Relaxed surfaces of Ni23B6 (Fm-3m)

Miller indices refer to the conventional cell with roughly a = 10.3 Å. A slab's termination, or an adsorbate's site, needn't be the most stable one. Unless it was free, the lattice is the bulk crystal's, which may come from another functional.

A (111) slab with C added as an adsorbate (B12CNi46, net moment 2.6 μB), relaxed in RPBE with the first 39 atoms held:
59
Lattice="7.4432 0 0 -3.7216 6.446 0 0 0 24.707" pbc="T T F"
Ni 3.722 0.112 5.846
Ni 1.957 3.167 5.846
Ni 5.486 3.167 5.846
Ni 0 1.489 6.023
Ni -2.432 5.701 6.023
Ni 2.432 5.701 6.023
B 2.029 1.171 6.352
B 5.415 1.171 6.352
B 3.722 4.103 6.352
Ni 0 4.297 6.593
Ni 3.722 2.149 7.149
Ni 0 0 8.073
Ni -1.257 2.179 8.066
Ni 1.257 2.179 8.066
Ni -2.463 4.268 8.066
Ni 2.463 4.268 8.066
Ni -1.206 6.445 8.066
Ni 1.206 6.445 8.066
Ni 0 4.297 8.972
Ni 3.722 2.149 9.547
B 0 2.344 9.724
B -1.692 5.274 9.724
B 1.692 5.274 9.724
Ni 1.261 0.728 10.124
Ni 6.182 0.728 10.124
Ni 3.722 4.99 10.124
Ni -1.765 3.278 10.386
Ni 1.765 3.278 10.386
Ni 0 6.336 10.386
Ni 0 2.259 11.821
Ni -1.765 5.317 11.821
Ni 1.765 5.317 11.821
Ni 2.461 1.421 12.084
Ni 4.982 1.421 12.084
Ni 3.722 3.605 12.084
B -1.692 3.32 12.483
B 1.692 3.32 12.483
B 0 6.251 12.483
Ni 0 0 12.66
Ni 0 4.297 13.234
Ni -1.198 2.134 14.146
Ni 1.198 2.134 14.146
Ni -1.276 6.426 14.11
Ni 1.276 6.426 14.11
Ni 3.722 2.138 14.164
Ni -2.456 4.314 14.15
Ni 2.456 4.314 14.15
Ni 3.722 6.356 15.073
Ni 0 4.005 15.622
B 1.702 0.982 15.803
B 5.741 0.982 15.803
B 3.722 4.461 15.84
Ni 2.415 2.909 16.191
Ni 5.028 2.909 16.191
Ni 3.722 0.75 16.295
Ni -1.837 5.472 16.407
Ni 1.837 5.472 16.407
Ni 0 1.84 16.477
C 0 5.409 16.727

A (111) slab with O added as an adsorbate (B12Ni46O, net moment 3.8 μB), relaxed in RPBE with the first 39 atoms held:
59
Lattice="7.4432 0 0 -3.7216 6.446 0 0 0 24.707" pbc="T T F"
Ni 3.722 0.112 5.846
Ni 1.957 3.167 5.846
Ni 5.486 3.167 5.846
Ni 0 1.489 6.023
Ni -2.432 5.701 6.023
Ni 2.432 5.701 6.023
B 2.029 1.171 6.352
B 5.415 1.171 6.352
B 3.722 4.103 6.352
Ni 0 4.297 6.593
Ni 3.722 2.149 7.149
Ni 0 0 8.073
Ni -1.257 2.179 8.066
Ni 1.257 2.179 8.066
Ni -2.463 4.268 8.066
Ni 2.463 4.268 8.066
Ni -1.206 6.445 8.066
Ni 1.206 6.445 8.066
Ni 0 4.297 8.972
Ni 3.722 2.149 9.547
B 0 2.344 9.724
B -1.692 5.274 9.724
B 1.692 5.274 9.724
Ni 1.261 0.728 10.124
Ni 6.182 0.728 10.124
Ni 3.722 4.99 10.124
Ni -1.765 3.278 10.386
Ni 1.765 3.278 10.386
Ni 0 6.336 10.386
Ni 0 2.259 11.821
Ni -1.765 5.317 11.821
Ni 1.765 5.317 11.821
Ni 2.461 1.421 12.084
Ni 4.982 1.421 12.084
Ni 3.722 3.605 12.084
B -1.692 3.32 12.483
B 1.692 3.32 12.483
B 0 6.251 12.483
Ni 0 0 12.66
Ni 0.001 4.299 13.212
Ni -1.22 2.145 14.122
Ni 1.188 2.14 14.132
Ni 3.727 2.148 14.149
Ni -2.471 4.345 14.115
Ni -1.252 6.421 14.15
Ni 1.242 6.422 14.14
Ni 2.449 4.343 14.151
Ni 7.429 0.006 15.045
Ni -0.023 4.308 15.574
B 1.702 0.969 15.838
B 3.73 4.458 15.812
Ni 5.094 2.941 16.145
Ni 3.667 0.63 16.231
Ni 2.425 2.873 16.164
Ni -0.002 2.04 16.364
Ni 2.011 5.327 16.424
Ni -1.999 5.425 16.368
B 5.717 1.251 17.012
O 5.153 0.269 17.695
